Relaxed structures from a DFT study of an adlayer of atomic Ti on Si-terminated C49-TiSi2(021) (axes a < c < b)

They can include metastable forms and reference structures, such as a clean host or a free molecule. Learned potentials proposed many of the starting structures, and made any amorphous part.

A slab (Si60Ti31), relaxed in rev-vdW-DF2 with the first 50 atoms held:
91
Lattice="11.7086 0 0 -1.6479 11.592 0 0 0 25" pbc="T T F"
Si 1.822 2.099 6
Si 10.859 4.418 6
Si 8.188 6.736 6
Si 5.517 9.055 6
Si 2.845 11.373 6
Si 8.806 2.053 6.371
Si 6.135 4.371 6.371
Si 3.464 6.689 6.371
Si 0.793 9.008 6.371
Si 9.83 11.326 6.371
Ti 7.108 0.096 7.026
Ti 4.437 2.414 7.026
Ti 1.766 4.732 7.026
Ti -0.906 7.051 7.026
Ti 8.132 9.369 7.026
Ti 11.299 2.226 7.299
Ti 8.627 4.544 7.299
Ti 5.956 6.863 7.299
Ti 3.285 9.181 7.299
Ti 0.614 11.499 7.299
Si 9.6 0.269 7.954
Si 6.929 2.587 7.954
Si 4.258 4.906 7.954
Si 1.586 7.224 7.954
Si -1.085 9.543 7.954
Si 4.876 0.222 8.325
Si 2.205 2.541 8.325
Si -0.466 4.859 8.325
Si 8.571 7.177 8.325
Si 5.9 9.496 8.325
Si 0.732 0.844 9.162
Si 9.77 3.162 9.162
Si 7.098 5.481 9.162
Si 4.427 7.799 9.162
Si 1.756 10.117 9.162
Si 7.717 0.797 9.533
Si 5.045 3.115 9.533
Si 2.374 5.434 9.533
Si -0.297 7.752 9.533
Si 8.74 10.07 9.533
Ti 3.347 1.158 10.188
Ti 0.676 3.477 10.188
Ti 9.713 5.795 10.188
Ti 7.042 8.114 10.188
Ti 4.371 10.432 10.188
Ti 10.209 0.97 10.46
Ti 7.538 3.289 10.46
Ti 4.866 5.607 10.46
Ti 2.195 7.926 10.46
Ti -0.476 10.244 10.46
Si 5.835 1.343 11.128
Si 3.171 3.654 11.134
Si 0.508 5.966 11.128
Si 9.539 8.281 11.116
Si 6.856 10.61 11.116
Si 1.149 1.324 11.533
Si 10.188 3.633 11.515
Si 7.501 5.948 11.512
Si 4.833 8.264 11.512
Si 2.163 10.598 11.515
Si 8.709 1.952 12.317
Si 6.038 4.268 12.333
Si 3.376 6.579 12.333
Si 0.707 8.897 12.317
Si 9.747 11.23 12.354
Si 7.638 8.8 12.701
Si 3.916 1.824 12.8
Si 1.255 4.133 12.8
Si 10.32 6.446 12.777
Si 4.929 11.124 12.777
Ti 8.59 4.484 13.337
Ti 3.23 9.136 13.337
Ti 11.242 2.156 13.373
Ti 5.927 6.829 13.379
Ti 0.552 11.433 13.373
Ti 10.198 8.964 13.527
Ti 7.439 11.358 13.527
Ti 6.454 2.051 13.6
Ti 3.789 4.365 13.611
Ti 1.123 6.678 13.6
Si 4.778 0.133 14.358
Si 2.125 2.448 14.366
Si -0.541 4.75 14.358
Si 8.512 6.914 14.398
Si 5.647 9.401 14.398
Si 8.873 2.143 14.642
Si 0.873 9.086 14.642
Si 6.23 4.471 14.65
Si 3.55 6.797 14.65
Si 9.802 11.293 14.734
Ti 7.991 9.207 15.166

A slab (Si60Ti31, net moment 0.9 μB), relaxed in rev-vdW-DF2 with the first 50 atoms held:
91
Lattice="11.7086 0 0 -1.6479 11.592 0 0 0 25" pbc="T T F"
Si 1.822 2.099 6
Si 10.859 4.418 6
Si 8.188 6.736 6
Si 5.517 9.055 6
Si 2.845 11.373 6
Si 8.806 2.053 6.371
Si 6.135 4.371 6.371
Si 3.464 6.689 6.371
Si 0.793 9.008 6.371
Si 9.83 11.326 6.371
Ti 7.108 0.096 7.026
Ti 4.437 2.414 7.026
Ti 1.766 4.732 7.026
Ti -0.906 7.051 7.026
Ti 8.132 9.369 7.026
Ti 11.299 2.226 7.299
Ti 8.627 4.544 7.299
Ti 5.956 6.863 7.299
Ti 3.285 9.181 7.299
Ti 0.614 11.499 7.299
Si 9.6 0.269 7.954
Si 6.929 2.587 7.954
Si 4.258 4.906 7.954
Si 1.586 7.224 7.954
Si -1.085 9.543 7.954
Si 4.876 0.222 8.325
Si 2.205 2.541 8.325
Si -0.466 4.859 8.325
Si 8.571 7.177 8.325
Si 5.9 9.496 8.325
Si 0.732 0.844 9.162
Si 9.77 3.162 9.162
Si 7.098 5.481 9.162
Si 4.427 7.799 9.162
Si 1.756 10.117 9.162
Si 7.717 0.797 9.533
Si 5.045 3.115 9.533
Si 2.374 5.434 9.533
Si -0.297 7.752 9.533
Si 8.74 10.07 9.533
Ti 3.347 1.158 10.188
Ti 0.676 3.477 10.188
Ti 9.713 5.795 10.188
Ti 7.042 8.114 10.188
Ti 4.371 10.432 10.188
Ti 10.209 0.97 10.46
Ti 7.538 3.289 10.46
Ti 4.866 5.607 10.46
Ti 2.195 7.926 10.46
Ti -0.476 10.244 10.46
Si 5.852 1.331 11.14
Si 3.165 3.663 11.14
Si 0.511 5.963 11.146
Si 9.541 8.295 11.138
Si 6.855 10.619 11.146
Si 1.103 1.338 11.483
Si 10.182 3.644 11.517
Si 7.517 5.963 11.515
Si 4.846 8.275 11.517
Si 2.192 10.554 11.483
Si 8.708 1.948 12.326
Si 6.046 4.268 12.322
Si 3.374 6.577 12.326
Si 0.707 8.894 12.362
Si 9.729 11.226 12.362
Si 3.944 1.846 12.737
Si 10.299 6.469 12.804
Si 7.626 8.788 12.804
Si 1.257 4.117 12.865
Si 4.922 11.097 12.865
Ti 0.569 11.449 13.178
Ti 11.24 2.183 13.349
Ti 8.585 4.499 13.343
Ti 5.917 6.814 13.343
Ti 3.251 9.117 13.349
Ti 6.448 2.055 13.61
Ti 3.799 4.355 13.61
Ti 1.117 6.69 13.602
Ti 10.168 9.017 13.606
Ti 7.49 11.321 13.602
Si 4.672 0.164 14.39
Si 2.176 2.33 14.39
Si -0.556 4.79 14.371
Si 8.508 7.106 14.36
Si 5.844 9.397 14.371
Si 8.879 2.145 14.642
Si 6.224 4.473 14.636
Si 3.545 6.774 14.642
Si 0.914 9.113 14.735
Si 9.917 11.461 14.735
Ti 0.638 11.528 15.612

A slab (Si60Ti35, net moment 0.3 μB), relaxed in rev-vdW-DF2 with the first 50 atoms held:
95
Lattice="11.7086 0 0 -1.6479 11.592 0 0 0 25" pbc="T T F"
Si 1.822 2.099 6
Si 10.859 4.418 6
Si 8.188 6.736 6
Si 5.517 9.055 6
Si 2.845 11.373 6
Si 8.806 2.053 6.371
Si 6.135 4.371 6.371
Si 3.464 6.689 6.371
Si 0.793 9.008 6.371
Si 9.83 11.326 6.371
Ti 7.108 0.096 7.026
Ti 4.437 2.414 7.026
Ti 1.766 4.732 7.026
Ti -0.906 7.051 7.026
Ti 8.132 9.369 7.026
Ti 11.299 2.226 7.299
Ti 8.627 4.544 7.299
Ti 5.956 6.863 7.299
Ti 3.285 9.181 7.299
Ti 0.614 11.499 7.299
Si 9.6 0.269 7.954
Si 6.929 2.587 7.954
Si 4.258 4.906 7.954
Si 1.586 7.224 7.954
Si -1.085 9.543 7.954
Si 4.876 0.222 8.325
Si 2.205 2.541 8.325
Si -0.466 4.859 8.325
Si 8.571 7.177 8.325
Si 5.9 9.496 8.325
Si 0.732 0.844 9.162
Si 9.77 3.162 9.162
Si 7.098 5.481 9.162
Si 4.427 7.799 9.162
Si 1.756 10.117 9.162
Si 7.717 0.797 9.533
Si 5.045 3.115 9.533
Si 2.374 5.434 9.533
Si -0.297 7.752 9.533
Si 8.74 10.07 9.533
Ti 3.347 1.158 10.188
Ti 0.676 3.477 10.188
Ti 9.713 5.795 10.188
Ti 7.042 8.114 10.188
Ti 4.371 10.432 10.188
Ti 10.209 0.97 10.46
Ti 7.538 3.289 10.46
Ti 4.866 5.607 10.46
Ti 2.195 7.926 10.46
Ti -0.476 10.244 10.46
Si 5.848 1.333 11.131
Si 3.143 3.646 11.111
Si 0.489 5.974 11.091
Si 9.534 8.274 11.15
Si 6.873 10.603 11.134
Si 1.142 1.298 11.505
Si 10.189 3.621 11.51
Si 7.472 5.968 11.505
Si 4.834 8.264 11.527
Si 2.167 10.569 11.524
Si 6.028 4.277 12.34
Si 3.375 6.597 12.347
Si 0.695 8.912 12.339
Si 9.746 11.207 12.335
Si 8.744 1.956 12.378
Si 1.207 4.173 12.648
Si 3.943 1.853 12.681
Si 10.315 6.449 12.67
Si 4.992 11.117 12.72
Si 7.644 8.785 12.795
Ti 8.572 4.501 13.281
Ti 11.283 2.161 13.373
Ti 5.903 6.812 13.421
Ti 3.265 9.118 13.438
Ti 0.594 11.461 13.392
Ti 6.494 2.086 13.541
Ti 3.743 4.368 13.477
Ti 1.108 6.711 13.477
Ti 10.148 9.016 13.574
Ti 7.544 11.333 13.555
Si 1.937 2.247 14.447
Si 5.866 9.29 14.431
Si 8.36 7.053 14.466
Si 2.981 11.499 14.471
Si 3.438 6.66 14.748
Si 0.846 9.029 14.713
Si 9.944 11.433 14.664
Si 5.912 4.442 14.794
Si 8.853 2.171 14.855
Ti 1.353 4.577 15.092
Ti 10.685 6.443 15.148
Ti 6.999 0.015 15.207
Ti 4.296 2.259 15.176
Si 10.533 3.917 15.159
Ti 8.177 4.761 15.762

A slab (Si60Ti35), relaxed in rev-vdW-DF2 with the first 50 atoms held:
95
Lattice="11.7086 0 0 -1.6479 11.592 0 0 0 25" pbc="T T F"
Si 1.822 2.099 6
Si 10.859 4.418 6
Si 8.188 6.736 6
Si 5.517 9.055 6
Si 2.845 11.373 6
Si 8.806 2.053 6.371
Si 6.135 4.371 6.371
Si 3.464 6.689 6.371
Si 0.793 9.008 6.371
Si 9.83 11.326 6.371
Ti 7.108 0.096 7.026
Ti 4.437 2.414 7.026
Ti 1.766 4.732 7.026
Ti -0.906 7.051 7.026
Ti 8.132 9.369 7.026
Ti 11.299 2.226 7.299
Ti 8.627 4.544 7.299
Ti 5.956 6.863 7.299
Ti 3.285 9.181 7.299
Ti 0.614 11.499 7.299
Si 9.6 0.269 7.954
Si 6.929 2.587 7.954
Si 4.258 4.906 7.954
Si 1.586 7.224 7.954
Si -1.085 9.543 7.954
Si 4.876 0.222 8.325
Si 2.205 2.541 8.325
Si -0.466 4.859 8.325
Si 8.571 7.177 8.325
Si 5.9 9.496 8.325
Si 0.732 0.844 9.162
Si 9.77 3.162 9.162
Si 7.098 5.481 9.162
Si 4.427 7.799 9.162
Si 1.756 10.117 9.162
Si 7.717 0.797 9.533
Si 5.045 3.115 9.533
Si 2.374 5.434 9.533
Si -0.297 7.752 9.533
Si 8.74 10.07 9.533
Ti 3.347 1.158 10.188
Ti 0.676 3.477 10.188
Ti 9.713 5.795 10.188
Ti 7.042 8.114 10.188
Ti 4.371 10.432 10.188
Ti 10.209 0.97 10.46
Ti 7.538 3.289 10.46
Ti 4.866 5.607 10.46
Ti 2.195 7.926 10.46
Ti -0.476 10.244 10.46
Si 5.833 1.325 11.106
Si 3.162 3.643 11.106
Si 0.491 5.962 11.106
Si 9.528 8.28 11.107
Si 6.857 10.599 11.107
Si 1.14 1.313 11.525
Si 10.177 3.632 11.526
Si 7.506 5.95 11.526
Si 4.835 8.269 11.526
Si 2.164 10.586 11.526
Si 8.731 1.965 12.351
Si 6.06 4.284 12.351
Si 3.388 6.602 12.351
Si 0.717 8.921 12.351
Si 9.754 11.239 12.351
Si 3.943 1.843 12.681
Si 1.27 4.164 12.681
Si 10.308 6.482 12.683
Si 7.638 8.8 12.682
Si 4.967 11.118 12.682
Ti 11.263 2.187 13.414
Ti 8.592 4.503 13.415
Ti 5.92 6.822 13.414
Ti 3.249 9.141 13.415
Ti 0.579 11.459 13.413
Ti 6.475 2.066 13.478
Ti 3.804 4.383 13.478
Ti 1.134 6.701 13.478
Ti 10.171 9.021 13.478
Ti 7.5 11.34 13.478
Si 1.965 2.264 14.475
Si 11.007 4.584 14.481
Si 8.333 6.901 14.48
Si 5.66 9.221 14.48
Si 2.989 11.542 14.481
Si 8.819 2.068 14.752
Si 6.149 4.387 14.75
Si 3.478 6.705 14.75
Si 0.806 9.022 14.752
Si 9.843 11.341 14.753
Ti 7.033 0.009 15.171
Ti 4.358 2.331 15.171
Ti 1.695 4.643 15.171
Ti -0.981 6.965 15.171
Ti 8.055 9.28 15.17

A slab (Si60Ti35), relaxed in rev-vdW-DF2 with the first 50 atoms held:
95
Lattice="11.7086 0 0 -1.6479 11.592 0 0 0 25" pbc="T T F"
Si 1.822 2.099 6
Si 10.859 4.418 6
Si 8.188 6.736 6
Si 5.517 9.055 6
Si 2.845 11.373 6
Si 8.806 2.053 6.371
Si 6.135 4.371 6.371
Si 3.464 6.689 6.371
Si 0.793 9.008 6.371
Si 9.83 11.326 6.371
Ti 7.108 0.096 7.026
Ti 4.437 2.414 7.026
Ti 1.766 4.732 7.026
Ti -0.906 7.051 7.026
Ti 8.132 9.369 7.026
Ti 11.299 2.226 7.299
Ti 8.627 4.544 7.299
Ti 5.956 6.863 7.299
Ti 3.285 9.181 7.299
Ti 0.614 11.499 7.299
Si 9.6 0.269 7.954
Si 6.929 2.587 7.954
Si 4.258 4.906 7.954
Si 1.586 7.224 7.954
Si -1.085 9.543 7.954
Si 4.876 0.222 8.325
Si 2.205 2.541 8.325
Si -0.466 4.859 8.325
Si 8.571 7.177 8.325
Si 5.9 9.496 8.325
Si 0.732 0.844 9.162
Si 9.77 3.162 9.162
Si 7.098 5.481 9.162
Si 4.427 7.799 9.162
Si 1.756 10.117 9.162
Si 7.717 0.797 9.533
Si 5.045 3.115 9.533
Si 2.374 5.434 9.533
Si -0.297 7.752 9.533
Si 8.74 10.07 9.533
Ti 3.347 1.158 10.188
Ti 0.676 3.477 10.188
Ti 9.713 5.795 10.188
Ti 7.042 8.114 10.188
Ti 4.371 10.432 10.188
Ti 10.209 0.97 10.46
Ti 7.538 3.289 10.46
Ti 4.866 5.607 10.46
Ti 2.195 7.926 10.46
Ti -0.476 10.244 10.46
Si 5.836 1.349 11.115
Si 3.179 3.646 11.143
Si 0.482 5.973 11.121
Si 9.543 8.286 11.097
Si 6.85 10.591 11.15
Si 1.123 1.309 11.527
Si 10.173 3.606 11.521
Si 7.535 5.928 11.522
Si 4.817 8.279 11.49
Si 2.161 10.599 11.547
Si 8.69 1.924 12.345
Si 3.37 6.579 12.338
Si 9.716 11.208 12.34
Si 6.055 4.293 12.383
Si 0.732 8.914 12.364
Si 3.939 1.825 12.695
Si 1.271 4.154 12.74
Si 10.279 6.472 12.672
Si 7.667 8.764 12.668
Si 4.918 11.142 12.665
Ti 5.91 6.845 13.276
Ti 11.225 2.151 13.398
Ti 8.632 4.447 13.423
Ti 3.306 9.121 13.41
Ti 0.526 11.481 13.441
Ti 6.435 2.105 13.531
Ti 1.126 6.672 13.519
Ti 10.189 9.005 13.486
Ti 7.461 11.291 13.548
Ti 3.785 4.396 13.586
Si 1.968 2.474 14.368
Si -0.499 4.621 14.364
Si 5.76 9.259 14.459
Si 8.779 2.031 14.728
Si 3.386 6.77 14.716
Si 9.81 11.296 14.73
Si 0.828 9.027 14.78
Si 6.208 4.526 14.851
Si 7.901 6.249 15.136
Ti 10.387 6.843 15.115
Ti 4.906 11.523 15.113
Ti 4.21 1.773 15.152
Ti 8.114 8.812 15.153
Si 2.404 10.855 15.154
Ti 5.581 7.021 15.803

A slab (Si60Ti37), relaxed in rev-vdW-DF2 with the first 50 atoms held:
97
Lattice="11.7086 0 0 -1.6479 11.592 0 0 0 25" pbc="T T F"
Si 1.822 2.099 6
Si 10.859 4.418 6
Si 8.188 6.736 6
Si 5.517 9.055 6
Si 2.845 11.373 6
Si 8.806 2.053 6.371
Si 6.135 4.371 6.371
Si 3.464 6.689 6.371
Si 0.793 9.008 6.371
Si 9.83 11.326 6.371
Ti 7.108 0.096 7.026
Ti 4.437 2.414 7.026
Ti 1.766 4.732 7.026
Ti -0.906 7.051 7.026
Ti 8.132 9.369 7.026
Ti 11.299 2.226 7.299
Ti 8.627 4.544 7.299
Ti 5.956 6.863 7.299
Ti 3.285 9.181 7.299
Ti 0.614 11.499 7.299
Si 9.6 0.269 7.954
Si 6.929 2.587 7.954
Si 4.258 4.906 7.954
Si 1.586 7.224 7.954
Si -1.085 9.543 7.954
Si 4.876 0.222 8.325
Si 2.205 2.541 8.325
Si -0.466 4.859 8.325
Si 8.571 7.177 8.325
Si 5.9 9.496 8.325
Si 0.732 0.844 9.162
Si 9.77 3.162 9.162
Si 7.098 5.481 9.162
Si 4.427 7.799 9.162
Si 1.756 10.117 9.162
Si 7.717 0.797 9.533
Si 5.045 3.115 9.533
Si 2.374 5.434 9.533
Si -0.297 7.752 9.533
Si 8.74 10.07 9.533
Ti 3.347 1.158 10.188
Ti 0.676 3.477 10.188
Ti 9.713 5.795 10.188
Ti 7.042 8.114 10.188
Ti 4.371 10.432 10.188
Ti 10.209 0.97 10.46
Ti 7.538 3.289 10.46
Ti 4.866 5.607 10.46
Ti 2.195 7.926 10.46
Ti -0.476 10.244 10.46
Si 3.18 3.664 11.132
Si 9.516 8.297 11.099
Si 6.875 10.589 11.099
Si 5.839 1.323 11.184
Si 0.488 5.967 11.184
Si 10.177 3.608 11.51
Si 7.481 5.941 11.495
Si 4.829 8.242 11.495
Si 2.14 10.583 11.51
Si 1.159 1.335 11.552
Si 9.776 11.265 12.348
Si 8.705 1.934 12.373
Si 6.042 4.245 12.365
Si 3.352 6.579 12.365
Si 0.69 8.89 12.373
Si 7.588 8.743 12.636
Si 3.908 1.859 12.697
Si 1.29 4.131 12.696
Si 10.254 6.511 12.672
Si 5.003 11.069 12.672
Ti 8.577 4.521 13.287
Ti 3.269 9.128 13.287
Ti 5.905 6.804 13.352
Ti 11.219 2.238 13.45
Ti 10.113 9.052 13.479
Ti 7.538 11.287 13.479
Ti 0.637 11.423 13.45
Ti 6.469 2.04 13.622
Ti 3.829 4.412 13.567
Ti 1.11 6.692 13.622
Si 10.983 4.697 14.495
Si 3.104 11.535 14.495
Si 8.844 1.776 14.848
Si 6.222 4.418 14.846
Si 3.499 6.782 14.845
Si 0.514 9.005 14.848
Si 9.867 11.369 14.768
Ti 7.725 8.901 15.045
Ti 3.851 2.192 15.145
Ti 1.629 4.121 15.145
Ti 10.128 6.957 15.13
Ti 5.463 11.007 15.13
Si 1.373 1.582 15.162
Si 7.66 6.308 15.239
Si 5.167 8.472 15.238
Ti 8.754 4.081 15.777
Ti 2.808 9.241 15.777

A slab (Si60Ti37, net moment 0.3 μB), relaxed in rev-vdW-DF2 with the first 50 atoms held:
97
Lattice="11.7086 0 0 -1.6479 11.592 0 0 0 25" pbc="T T F"
Si 1.822 2.099 6
Si 10.859 4.418 6
Si 8.188 6.736 6
Si 5.517 9.055 6
Si 2.845 11.373 6
Si 8.806 2.053 6.371
Si 6.135 4.371 6.371
Si 3.464 6.689 6.371
Si 0.793 9.008 6.371
Si 9.83 11.326 6.371
Ti 7.108 0.096 7.026
Ti 4.437 2.414 7.026
Ti 1.766 4.732 7.026
Ti -0.906 7.051 7.026
Ti 8.132 9.369 7.026
Ti 11.299 2.226 7.299
Ti 8.627 4.544 7.299
Ti 5.956 6.863 7.299
Ti 3.285 9.181 7.299
Ti 0.614 11.499 7.299
Si 9.6 0.269 7.954
Si 6.929 2.587 7.954
Si 4.258 4.906 7.954
Si 1.586 7.224 7.954
Si -1.085 9.543 7.954
Si 4.876 0.222 8.325
Si 2.205 2.541 8.325
Si -0.466 4.859 8.325
Si 8.571 7.177 8.325
Si 5.9 9.496 8.325
Si 0.732 0.844 9.162
Si 9.77 3.162 9.162
Si 7.098 5.481 9.162
Si 4.427 7.799 9.162
Si 1.756 10.117 9.162
Si 7.717 0.797 9.533
Si 5.045 3.115 9.533
Si 2.374 5.434 9.533
Si -0.297 7.752 9.533
Si 8.74 10.07 9.533
Ti 3.347 1.158 10.188
Ti 0.676 3.477 10.188
Ti 9.713 5.795 10.188
Ti 7.042 8.114 10.188
Ti 4.371 10.432 10.188
Ti 10.209 0.97 10.46
Ti 7.538 3.289 10.46
Ti 4.866 5.607 10.46
Ti 2.195 7.926 10.46
Ti -0.476 10.244 10.46
Si 5.847 1.349 11.116
Si 0.481 5.979 11.119
Si 9.555 8.287 11.128
Si 3.157 3.646 11.184
Si 6.847 10.585 11.159
Si 1.107 1.312 11.507
Si 10.187 3.606 11.53
Si 7.51 5.939 11.502
Si 4.798 8.258 11.499
Si 2.198 10.575 11.519
Si 8.73 1.938 12.364
Si 6.028 4.28 12.358
Si 3.343 6.567 12.374
Si 0.733 8.93 12.354
Si 9.716 11.209 12.368
Si 10.262 6.445 12.647
Si 3.971 1.82 12.703
Si 1.205 4.177 12.68
Si 7.678 8.742 12.685
Si 4.903 11.13 12.673
Ti 5.905 6.821 13.279
Ti 0.585 11.476 13.283
Ti 8.579 4.493 13.361
Ti 3.302 9.095 13.439
Ti 6.488 2.117 13.533
Ti 11.294 2.134 13.454
Ti 1.062 6.742 13.517
Ti 3.798 4.36 13.614
Ti 10.226 9.01 13.561
Ti 7.44 11.293 13.551
Si 2.032 2.291 14.5
Si 5.749 9.219 14.47
Si 8.843 2.08 14.779
Si 6.179 4.486 14.836
Si 3.2 6.672 14.848
Si 0.869 9.129 14.836
Si 9.597 11.275 14.845
Ti 1.159 4.559 15.123
Ti 10.373 6.498 15.062
Ti 4.994 11.527 15.107
Ti 4.38 1.8 15.183
Si 10.407 3.918 15.156
Si 7.832 6.229 15.164
Ti 8.101 8.793 15.162
Si 2.521 10.85 15.194
Ti 5.492 6.944 15.782
Ti 0.163 11.581 15.789

A slab (Si60Ti37, net moment 0.6 μB), relaxed in rev-vdW-DF2 with the first 50 atoms held:
97
Lattice="11.7086 0 0 -1.6479 11.592 0 0 0 25" pbc="T T F"
Si 1.822 2.099 6
Si 10.859 4.418 6
Si 8.188 6.736 6
Si 5.517 9.055 6
Si 2.845 11.373 6
Si 8.806 2.053 6.371
Si 6.135 4.371 6.371
Si 3.464 6.689 6.371
Si 0.793 9.008 6.371
Si 9.83 11.326 6.371
Ti 7.108 0.096 7.026
Ti 4.437 2.414 7.026
Ti 1.766 4.732 7.026
Ti -0.906 7.051 7.026
Ti 8.132 9.369 7.026
Ti 11.299 2.226 7.299
Ti 8.627 4.544 7.299
Ti 5.956 6.863 7.299
Ti 3.285 9.181 7.299
Ti 0.614 11.499 7.299
Si 9.6 0.269 7.954
Si 6.929 2.587 7.954
Si 4.258 4.906 7.954
Si 1.586 7.224 7.954
Si -1.085 9.543 7.954
Si 4.876 0.222 8.325
Si 2.205 2.541 8.325
Si -0.466 4.859 8.325
Si 8.571 7.177 8.325
Si 5.9 9.496 8.325
Si 0.732 0.844 9.162
Si 9.77 3.162 9.162
Si 7.098 5.481 9.162
Si 4.427 7.799 9.162
Si 1.756 10.117 9.162
Si 7.717 0.797 9.533
Si 5.045 3.115 9.533
Si 2.374 5.434 9.533
Si -0.297 7.752 9.533
Si 8.74 10.07 9.533
Ti 3.347 1.158 10.188
Ti 0.676 3.477 10.188
Ti 9.713 5.795 10.188
Ti 7.042 8.114 10.188
Ti 4.371 10.432 10.188
Ti 10.209 0.97 10.46
Ti 7.538 3.289 10.46
Ti 4.866 5.607 10.46
Ti 2.195 7.926 10.46
Ti -0.476 10.244 10.46
Si 3.184 3.666 11.107
Si 0.473 5.941 11.112
Si 9.548 8.305 11.107
Si 5.817 1.337 11.16
Si 6.871 10.584 11.16
Si 1.12 1.338 11.515
Si 10.152 3.603 11.511
Si 7.533 5.934 11.515
Si 4.802 8.289 11.518
Si 2.188 10.557 11.518
Si 8.679 1.905 12.356
Si 6.069 4.278 12.358
Si 3.362 6.61 12.362
Si 0.728 8.895 12.362
Si 9.747 11.248 12.358
Si 3.883 1.88 12.688
Si 1.285 4.099 12.658
Si 10.243 6.486 12.658
Si 7.681 8.745 12.688
Si 4.971 11.123 12.699
Ti 5.931 6.829 13.276
Ti 0.584 11.47 13.276
Ti 11.208 2.186 13.405
Ti 8.601 4.449 13.405
Ti 3.838 4.426 13.535
Ti 1.069 6.627 13.466
Ti 3.256 9.147 13.506
Ti 10.208 9.06 13.535
Ti 6.407 2.097 13.57
Ti 7.541 11.275 13.57
Si 11.018 4.6 14.36
Si 5.709 9.177 14.533
Si 2.939 11.581 14.532
Si 8.787 2.03 14.736
Si 6.192 4.483 14.848
Si 3.171 6.709 14.846
Si 0.853 8.72 14.846
Si 9.933 11.398 14.848
Ti 1.654 4.297 15.099
Ti 10.388 6.879 15.099
Si 1.373 1.716 15.156
Ti 3.866 2.287 15.17
Si 7.872 6.238 15.155
Ti 8.087 8.786 15.17
Ti 5.343 11.552 15.162
Ti 5.467 6.869 15.775
Ti 0.688 11.016 15.775

A slab (Si60Ti37, net moment 0.3 μB), relaxed in rev-vdW-DF2 with the first 50 atoms held:
97
Lattice="11.7086 0 0 -1.6479 11.592 0 0 0 25" pbc="T T F"
Si 1.822 2.099 6
Si 10.859 4.418 6
Si 8.188 6.736 6
Si 5.517 9.055 6
Si 2.845 11.373 6
Si 8.806 2.053 6.371
Si 6.135 4.371 6.371
Si 3.464 6.689 6.371
Si 0.793 9.008 6.371
Si 9.83 11.326 6.371
Ti 7.108 0.096 7.026
Ti 4.437 2.414 7.026
Ti 1.766 4.732 7.026
Ti -0.906 7.051 7.026
Ti 8.132 9.369 7.026
Ti 11.299 2.226 7.299
Ti 8.627 4.544 7.299
Ti 5.956 6.863 7.299
Ti 3.285 9.181 7.299
Ti 0.614 11.499 7.299
Si 9.6 0.269 7.954
Si 6.929 2.587 7.954
Si 4.258 4.906 7.954
Si 1.586 7.224 7.954
Si -1.085 9.543 7.954
Si 4.876 0.222 8.325
Si 2.205 2.541 8.325
Si -0.466 4.859 8.325
Si 8.571 7.177 8.325
Si 5.9 9.496 8.325
Si 0.732 0.844 9.162
Si 9.77 3.162 9.162
Si 7.098 5.481 9.162
Si 4.427 7.799 9.162
Si 1.756 10.117 9.162
Si 7.717 0.797 9.533
Si 5.045 3.115 9.533
Si 2.374 5.434 9.533
Si -0.297 7.752 9.533
Si 8.74 10.07 9.533
Ti 3.347 1.158 10.188
Ti 0.676 3.477 10.188
Ti 9.713 5.795 10.188
Ti 7.042 8.114 10.188
Ti 4.371 10.432 10.188
Ti 10.209 0.97 10.46
Ti 7.538 3.289 10.46
Ti 4.866 5.607 10.46
Ti 2.195 7.926 10.46
Ti -0.476 10.244 10.46
Si 5.843 1.346 11.108
Si 0.479 5.969 11.139
Si 9.543 8.304 11.108
Si 6.841 10.583 11.143
Si 3.179 3.635 11.165
Si 1.104 1.322 11.517
Si 10.178 3.605 11.521
Si 7.53 5.939 11.515
Si 4.804 8.263 11.495
Si 2.191 10.573 11.518
Si 8.714 1.932 12.347
Si 6.062 4.29 12.364
Si 3.354 6.564 12.354
Si 0.73 8.922 12.354
Si 9.708 11.237 12.361
Si 3.968 1.795 12.697
Si 1.274 4.162 12.701
Si 10.256 6.501 12.67
Si 7.663 8.755 12.68
Si 4.89 11.124 12.658
Ti 5.898 6.825 13.285
Ti 0.576 11.458 13.292
Ti 8.623 4.467 13.396
Ti 3.29 9.093 13.423
Ti 6.468 2.109 13.52
Ti 11.258 2.171 13.468
Ti 1.08 6.73 13.528
Ti 10.2 9.062 13.528
Ti 7.423 11.289 13.522
Ti 3.836 4.353 13.589
Si 1.987 2.2 14.539
Si 10.973 4.584 14.469
Si 5.728 9.218 14.461
Si 8.812 2.049 14.733
Si 6.236 4.501 14.846
Si 3.287 6.698 14.799
Si 0.845 9.073 14.847
Si 9.561 11.329 14.841
Si 7.901 6.278 15.118
Ti 10.411 6.923 15.108
Ti 4.985 11.528 15.09
Ti 4.355 1.781 15.18
Ti 1.613 4.577 15.177
Ti 8.083 8.845 15.171
Si 2.511 10.829 15.206
Ti 5.551 6.946 15.802
Ti 0.122 11.464 15.8
